Relaxed surfaces of Ac2MgSiN4 (Pnma)

Miller indices refer to the conventional cell with roughly a = 11.7 Å, b = 5.8 Å, c = 7.0 Å. A slab's termination, or an adsorbate's site, needn't be the most stable one. Unless it was free, the lattice is the bulk crystal's, which may come from another functional.

A (201) slab (24 Ac, 12 Mg, 48 N and 12 Si atoms), relaxed in r2SCAN+rVV10:
96
Lattice="5.7778 0 0 0 18.207 0 0 0 29.8662" pbc="T T F"
Mg 1.444 2.338 8.019
N 1.444 4.264 8.478
Ac 4.333 3.568 8.82
N 2.916 1.339 8.924
N 5.75 1.339 8.924
Ac 1.444 17.2 8.886
Mg 1.444 12.703 9.149
N 1.444 14.718 9.515
N 4.333 17.061 9.513
Si 4.333 0.599 9.62
Ac 4.333 14.051 9.887
Ac 1.444 9.369 9.998
N 2.912 11.666 9.956
N 5.755 11.666 9.956
Si 1.444 4.985 10.057
N 1.444 6.769 10.41
N 4.333 9.221 10.684
Si 4.333 10.997 10.707
N 0.034 4.282 10.883
N 2.855 4.282 10.883
Ac 1.444 1.846 11.026
Ac 4.333 6.489 11.021
Si 1.444 15.239 11.216
N 4.333 1.241 11.416
N 1.444 17.042 11.384
Mg 4.333 3.414 11.954
N 0.06 14.564 12.009
N 2.829 14.564 12.009
Ac 4.333 16.798 12.014
Ac 1.444 12.105 12.162
Mg 1.444 7.505 12.451
N 4.333 11.639 12.45
N 1.444 9.601 12.88
Mg 4.333 13.7 13.027
Ac 1.444 4.454 13.293
Ac 4.333 9.106 13.253
N 2.964 6.648 13.424
N 5.703 6.648 13.424
Mg 1.444 17.898 13.424
N 1.444 1.838 13.893
N 4.333 4.159 13.96
Si 4.333 5.944 14.223
Ac 4.333 1.243 14.288
Ac 1.444 14.833 14.368
N 2.953 17.011 14.433
N 5.714 17.011 14.433
Si 1.444 10.159 14.619
N 1.444 11.971 14.814
N 4.333 14.532 15.052
Si 4.333 16.344 15.247
N 0.064 9.492 15.434
N 2.825 9.492 15.434
Ac 4.333 11.67 15.499
Si 1.444 2.352 15.643
Ac 1.444 7.053 15.579
N 1.444 4.137 15.907
N 4.333 6.458 15.973
N 0.075 1.649 16.443
N 2.814 1.649 16.443
Mg 4.333 8.606 16.442
Ac 4.333 3.842 16.574
Ac 1.444 17.397 16.613
Mg 1.444 12.803 16.839
N 4.333 16.902 16.986
Mg 4.333 0.792 17.415
N 1.444 14.864 17.416
Ac 4.333 14.398 17.704
Mg 1.444 4.882 17.912
Ac 1.444 9.705 17.852
N 2.949 11.939 17.858
N 5.718 11.939 17.858
N 1.444 7.055 18.45
N 4.333 9.461 18.482
Si 4.333 11.264 18.651
Ac 1.444 1.807 18.846
Ac 4.333 6.451 18.84
N 2.923 4.015 18.983
N 5.744 4.015 18.983
Si 1.444 15.506 19.159
N 1.444 17.282 19.182
N 4.333 1.527 19.456
Si 4.333 3.311 19.809
N 0.023 14.838 19.91
N 2.866 14.838 19.91
Ac 4.333 17.134 19.868
Ac 1.444 12.452 19.979
Si 1.444 7.697 20.246
N 1.444 9.442 20.353
N 4.333 11.785 20.351
Mg 4.333 13.8 20.717
N 0.027 6.957 20.943
N 2.861 6.957 20.943
Ac 1.444 4.728 21.046
Ac 4.333 9.303 20.981
N 4.333 4.033 21.388
Mg 4.333 5.958 21.847

A (101) slab (16 Ac, 8 Mg, 32 N and 8 Si atoms), relaxed in r2SCAN+rVV10 with the first 24 atoms held:
64
Lattice="5.7778 0 0 0 13.665 0 0 0 27.8122" pbc="T T F"
N 0.069 1.607 11.925
N 2.82 1.607 11.925
N 1.444 4.166 12.146
Mg 4.333 0.447 12.6
Ac 1.444 6.976 12.558
Ac 4.333 3.618 12.74
Mg 1.444 10.146 12.697
N 4.333 6.428 13.152
N 2.958 8.987 13.373
N 5.709 8.987 13.373
Si 4.333 8.071 13.93
N 1.444 12.024 13.882
Ac 4.333 11.238 14.075
Ac 1.444 1.058 14.28
Mg 1.444 4.296 14.361
N 4.333 0.643 14.726
N 2.958 3.145 15.05
N 5.709 3.145 15.05
Si 4.333 2.214 15.582
N 1.444 6.063 15.56
Ac 1.444 8.653 15.572
Ac 4.333 5.472 15.708
N 4.333 8.062 15.72
Si 1.444 11.911 15.697
N 1.444 8.676 7.996
Ac 4.333 8.291 8.092
Ac 1.444 11.108 8.218
Mg 1.444 0.777 8.633
N 4.333 10.671 8.757
N 2.904 13.198 9.086
N 5.763 13.198 9.086
Si 4.333 12.329 9.514
N 1.444 2.54 9.615
Ac 4.333 1.93 9.705
Ac 1.444 4.967 9.651
Si 1.444 8.429 9.719
N 4.333 4.404 10.187
N 0.045 7.514 10.198
N 2.844 7.514 10.198
N 1.444 10.055 10.578
Mg 4.333 6.324 10.905
Ac 4.333 9.579 11.128
Ac 1.444 12.895 11.257
Si 1.444 2.499 11.408
N 4.333 12.231 11.382
N 0.065 10.993 16.202
N 2.824 10.993 16.202
N 1.444 13.513 16.586
Mg 4.333 9.856 16.83
Ac 4.333 13.207 17.099
Ac 1.444 2.955 17.178
N 4.333 2.129 17.341
Si 1.444 6.032 17.401
N 0.028 5.132 17.904
N 2.861 5.132 17.904
N 1.444 7.663 18.035
Mg 4.333 3.873 18.349
Ac 4.333 7.221 18.632
Ac 1.444 10.176 18.708
Mg 1.444 13.228 18.668
N 4.333 9.688 18.996
N 2.927 12.163 19.307
N 5.74 12.163 19.307
Si 4.333 11.339 19.457

A (011) slab (24 Ac, 12 Mg, 48 N and 12 Si atoms), relaxed in r2SCAN+rVV10:
96
Lattice="9.0353 0 0 0 11.7676 0 0 0 28.1407" pbc="T T F"
Ac 3.923 2.692 7.042
Ac 8.44 3.192 7.042
N 6.291 2.672 7.938
N 1.773 3.212 7.938
N 4.25 0.695 8.175
N 8.768 5.189 8.175
Mg 3.325 6.73 8.787
Mg 7.842 10.921 8.787
Si 5.512 1.554 9.088
Si 0.994 4.329 9.088
Ac 0.068 7.565 9.053
Ac 4.585 10.086 9.053
N 2.523 8.587 9.244
N 7.041 9.064 9.244
N 5.186 6.735 9.412
N 0.669 10.917 9.412
Ac 1.917 1.285 9.92
Ac 6.435 4.598 9.92
N 6.583 0.475 9.968
N 2.066 5.408 9.968
N 4.526 2.655 10.059
N 0.008 3.228 10.059
Si 6.289 7.767 10.256
Si 1.772 9.884 10.256
Mg 7.935 1.791 11.046
Mg 3.417 4.093 11.046
N 7.615 6.822 11.042
N 3.097 10.83 11.042
N 5.435 8.705 11.433
N 0.917 8.947 11.433
Ac 3.09 7.342 11.603
Ac 7.608 10.31 11.603
N 2.393 2.75 12.241
N 6.91 3.134 12.241
Ac 4.595 1.459 12.289
Ac 0.077 4.425 12.289
N 0.23 0.785 12.498
N 4.748 5.099 12.498
Mg 8.965 7.605 12.524
Mg 4.447 10.046 12.524
Si 1.469 1.75 13.325
Si 5.987 4.133 13.325
Ac 5.794 7.312 13.638
Ac 1.276 10.339 13.638
N 1.504 6.648 13.771
N 3.473 8.785 13.768
N 7.99 8.866 13.768
N 6.021 11.004 13.771
N 2.611 0.764 14.37
N 0.642 2.902 14.373
N 5.16 2.982 14.373
N 7.129 5.12 14.37
Ac 7.356 1.429 14.502
Ac 2.839 4.455 14.502
Si 2.646 7.634 14.815
Si 7.163 10.017 14.815
Mg 4.185 1.722 15.617
Mg 8.703 4.162 15.617
N 3.884 6.669 15.643
N 8.402 10.983 15.643
Ac 8.555 7.343 15.852
N 1.722 8.634 15.9
N 6.24 9.017 15.9
Ac 4.037 10.308 15.852
Ac 1.025 1.458 16.537
Ac 5.543 4.426 16.537
N 7.716 2.821 16.708
N 3.198 3.063 16.708
N 5.535 0.938 17.099
N 1.018 4.946 17.099
Mg 5.215 7.674 17.095
Mg 0.697 9.977 17.095
Si 6.861 1.883 17.885
Si 2.343 4.001 17.885
N 8.624 8.539 18.082
N 4.107 9.112 18.082
N 6.567 6.359 18.173
Ac 2.198 7.169 18.22
Ac 6.715 10.482 18.22
N 2.049 11.292 18.173
N 7.964 0.851 18.729
N 3.446 5.033 18.729
N 1.591 2.703 18.897
N 6.109 3.181 18.897
Ac 4.047 1.682 19.088
Ac 8.565 4.202 19.088
Si 7.638 7.438 19.053
Si 3.12 10.213 19.053
Mg 0.79 0.846 19.353
Mg 5.308 5.038 19.353
N 8.9 6.579 19.966
N 4.382 11.072 19.966
N 6.859 8.556 20.203
N 2.342 9.096 20.203
Ac 0.192 8.576 21.099
Ac 4.71 9.075 21.099

A (301) slab (24 Ac, 12 Mg, 48 N and 12 Si atoms), relaxed in r2SCAN+rVV10 with the first 44 atoms held:
96
Lattice="5.7778 0 0 0 23.9325 0 0 0 28.911" pbc="T T F"
Si 1.444 22.374 12.082
N 2.958 8.41 12.488
N 5.709 8.41 12.488
Si 4.333 18.166 12.47
Ac 4.333 0.094 12.632
N 4.333 16.353 12.618
Ac 1.444 6.218 12.864
N 1.444 13.891 12.877
Si 1.444 12.078 13.025
N 0.069 21.834 13.008
N 2.82 21.834 13.008
Si 4.333 7.87 13.414
N 4.333 6.081 13.458
Ac 1.444 19.49 13.601
Ac 4.333 13.713 13.666
Mg 1.444 1.463 13.781
N 1.444 3.681 13.869
N 0.069 11.564 13.965
N 2.82 11.564 13.965
N 4.333 19.052 14.025
Mg 4.333 21.181 14.18
Ac 4.333 3.097 14.428
Ac 1.444 9.263 14.483
Mg 1.444 15.111 14.731
N 2.958 0.796 14.946
N 5.709 0.796 14.946
N 1.444 17.24 14.886
N 4.333 8.68 15.042
Mg 4.333 10.898 15.13
Ac 1.444 22.579 15.245
Ac 4.333 16.803 15.31
Si 1.444 4.49 15.497
N 1.444 6.28 15.453
Si 4.333 0.282 15.886
N 2.958 14.458 15.903
N 5.709 14.458 15.903
Ac 4.333 6.142 16.047
N 4.333 22.402 16.034
Ac 1.444 12.267 16.279
N 1.444 19.94 16.293
N 0.069 3.951 16.423
N 2.82 3.951 16.423
Si 1.444 18.127 16.441
Si 4.333 13.919 16.829
Mg 1.444 2.928 8.016
N 1.444 4.875 8.193
Ac 4.333 4.276 8.597
N 2.924 2.118 9.073
N 5.743 2.118 9.073
Ac 1.444 23.803 9.422
Si 1.444 5.873 9.606
N 1.444 7.585 9.79
Si 4.333 1.519 9.896
N 4.333 23.721 10.122
Ac 4.333 7.397 10.344
N 0.022 5.3 10.549
N 2.867 5.3 10.549
N 1.444 21.538 10.52
Mg 1.444 19.5 10.563
Ac 4.333 20.979 10.992
Ac 1.444 3.046 11.067
Mg 1.444 9.064 11.182
N 4.333 2.489 11.561
N 1.444 11.06 11.625
N 2.914 18.664 11.573
N 5.753 18.664 11.573
Mg 4.333 4.661 11.75
N 1.444 0.232 11.933
Ac 1.444 16.374 11.943
Ac 4.333 10.639 12.009
Ac 1.444 1.721 16.902
N 4.333 12.128 16.978
Ac 4.333 19.919 16.968
Mg 1.444 7.699 17.161
N 4.333 1.3 17.286
N 1.444 9.871 17.35
N 0.025 17.629 17.338
N 2.864 17.629 17.338
Mg 4.333 3.297 17.729
Ac 4.333 9.314 17.844
Ac 1.444 15.314 17.919
Mg 4.333 16.793 18.348
N 2.911 7.06 18.362
N 5.756 7.06 18.362
N 4.333 14.755 18.391
Ac 1.444 4.963 18.567
N 1.444 12.572 18.789
Si 1.444 10.842 19.015
N 4.333 4.776 19.121
Si 4.333 6.487 19.305
Ac 4.333 12.49 19.489
N 0.035 10.243 19.838
N 2.854 10.243 19.838
Ac 1.444 8.084 20.314
N 4.333 7.485 20.718
Mg 4.333 9.432 20.895

A (100) slab (8 Ac, 4 Mg, 16 N and 4 Si atoms), relaxed in r2SCAN+rVV10:
32
Lattice="5.7778 0 0 0 6.9465 0 0 0 26.1315" pbc="T T F"
N 1.444 3.98 8.188
N 1.444 0.871 8.274
Ac 4.333 4.141 8.731
Mg 1.444 5.892 8.786
Ac 4.333 0.723 8.879
Si 1.444 2.443 8.925
N 0.018 2.484 10.065
N 2.871 2.484 10.065
N 3 5.835 10.235
N 5.666 5.835 10.235
Si 4.333 5.878 11.38
Mg 4.333 2.468 11.48
Ac 1.444 4.164 11.486
Ac 1.444 0.654 11.594
N 4.333 0.492 12.201
N 4.333 4.451 12.451
N 1.444 2.495 13.68
N 1.444 6.455 13.931
Ac 4.333 6.293 14.538
Ac 4.333 2.782 14.646
Mg 1.444 4.479 14.651
Si 1.444 1.069 14.752
N 0.111 1.112 15.896
N 2.778 1.112 15.896
N 2.907 4.463 16.067
N 5.76 4.463 16.067
Si 4.333 4.503 17.207
Mg 4.333 1.054 17.345
Ac 1.444 6.223 17.253
Ac 1.444 2.806 17.401
N 4.333 2.966 17.943
N 4.333 6.075 17.857

A (201) slab (40 Ac, 20 Mg, 80 N and 20 Si atoms), relaxed in r2SCAN+rVV10 with the first 64 atoms held:
160
Lattice="5.7778 0 0 0 18.207 0 0 0 38.8456" pbc="T T F"
N 4.333 14.485 15.037
Si 4.333 16.293 15.232
Ac 1.444 7.171 15.538
N 0.069 9.528 15.462
N 2.82 9.528 15.462
Si 1.444 2.293 15.639
Ac 4.333 11.696 15.571
N 1.444 4.059 15.932
N 4.333 6.493 15.978
N 0.069 1.589 16.448
N 2.82 1.589 16.448
Ac 4.333 3.812 16.49
Mg 4.333 8.655 16.48
Ac 1.444 17.382 16.591
Mg 1.444 12.869 16.879
N 4.333 16.872 16.925
N 1.444 14.931 17.431
Mg 4.333 0.728 17.476
Ac 4.333 14.422 17.765
Mg 1.444 4.942 17.875
Ac 1.444 9.784 17.866
N 2.958 12.008 17.908
N 5.709 12.008 17.908
N 1.444 7.104 18.377
N 4.333 9.538 18.424
Si 4.333 11.304 18.717
Ac 1.444 1.901 18.785
Ac 4.333 6.425 18.818
N 2.958 4.069 18.894
N 5.709 4.069 18.894
Si 1.444 15.511 19.124
N 1.444 17.319 19.319
N 4.333 1.579 19.527
Si 4.333 3.387 19.721
Ac 1.444 12.472 20.028
N 0.069 14.829 19.951
N 2.82 14.829 19.951
Si 1.444 7.593 20.129
Ac 4.333 16.996 20.061
N 1.444 9.359 20.422
N 4.333 11.794 20.468
N 0.069 6.89 20.938
N 2.82 6.89 20.938
Ac 4.333 9.113 20.979
Mg 4.333 13.956 20.97
Ac 1.444 4.476 21.081
N 4.333 3.966 21.415
Mg 1.444 18.17 21.369
N 1.444 2.025 21.92
Mg 4.333 6.028 21.966
Ac 4.333 1.515 22.255
Mg 1.444 10.242 22.365
Ac 1.444 15.085 22.356
N 2.958 17.308 22.398
N 5.709 17.308 22.398
N 1.444 12.404 22.867
N 4.333 14.839 22.914
Si 4.333 16.605 23.206
Ac 1.444 7.202 23.275
Ac 4.333 11.726 23.307
N 2.958 9.369 23.384
N 5.709 9.369 23.384
Si 1.444 2.604 23.614
N 1.444 4.412 23.809
Mg 1.444 2.338 8.034
N 1.444 4.261 8.501
Ac 4.333 3.566 8.847
N 2.916 1.339 8.936
N 5.75 1.339 8.936
Ac 1.444 17.197 8.885
Mg 1.444 12.675 9.098
N 1.444 14.687 9.489
N 4.333 17.058 9.502
Si 4.333 0.594 9.626
Ac 1.444 9.336 9.921
N 2.908 11.617 9.894
N 5.759 11.617 9.894
Ac 4.333 14.006 9.873
Si 1.444 4.976 10.082
N 1.444 6.766 10.413
N 4.333 9.186 10.665
Si 4.333 10.96 10.651
N 0.039 4.27 10.913
N 2.85 4.27 10.913
Ac 1.444 1.85 11.045
Ac 4.333 6.483 11.046
Si 1.444 15.203 11.189
N 4.333 1.22 11.431
N 1.444 17.001 11.368
Mg 4.333 3.405 11.986
N 0.061 14.524 11.983
N 2.828 14.524 11.983
Ac 4.333 16.763 11.987
Ac 1.444 12.071 12.114
Mg 1.444 7.536 12.433
N 4.333 11.633 12.366
N 1.444 9.623 12.918
Mg 4.333 13.655 13.006
Ac 1.444 4.476 13.338
Ac 4.333 9.162 13.257
N 2.963 6.699 13.425
N 5.704 6.699 13.425
Mg 1.444 17.855 13.391
N 1.444 1.8 13.892
N 4.333 4.225 13.944
Si 4.333 5.998 14.227
Ac 4.333 1.144 14.316
Ac 1.444 14.8 14.325
N 2.951 16.969 14.406
N 5.716 16.969 14.406
Si 1.444 10.206 14.639
N 1.444 12.01 14.83
N 4.333 6.888 24.015
Si 4.333 8.691 24.207
N 0.062 1.929 24.44
N 2.827 1.929 24.44
Ac 4.333 4.098 24.521
Ac 1.444 17.753 24.53
Si 1.444 12.9 24.618
N 1.444 14.673 24.901
N 4.333 17.097 24.953
N 0.074 12.199 25.421
N 2.815 12.199 25.421
Mg 4.333 1.042 25.454
Ac 4.333 14.422 25.507
Ac 1.444 9.735 25.589
Mg 1.444 5.242 25.84
N 4.333 9.274 25.928
Mg 4.333 11.361 26.412
N 1.444 7.265 26.479
Ac 4.333 6.826 26.731
Ac 1.444 2.135 26.859
N 2.949 4.373 26.862
N 5.717 4.373 26.862
Mg 1.444 15.492 26.859
N 1.444 17.678 27.415
N 4.333 1.897 27.478
Si 4.333 3.695 27.657
Ac 1.444 12.414 27.8
Ac 4.333 17.047 27.801
N 2.928 14.628 27.932
N 5.738 14.628 27.932
Si 1.444 7.938 28.194
N 1.444 9.712 28.181
N 4.333 12.132 28.433
Si 4.333 13.922 28.764
Ac 4.333 9.561 28.924
Ac 1.444 4.892 28.973
N 0.019 7.28 28.951
N 2.87 7.28 28.951
Si 1.444 0.096 29.219
N 1.444 1.839 29.344
N 4.333 4.211 29.357
Mg 4.333 6.223 29.747
N 0.028 17.558 29.909
N 2.861 17.558 29.909
Ac 4.333 1.7 29.961
Ac 1.444 15.331 29.999
N 4.333 14.637 30.345
Mg 4.333 16.56 30.811
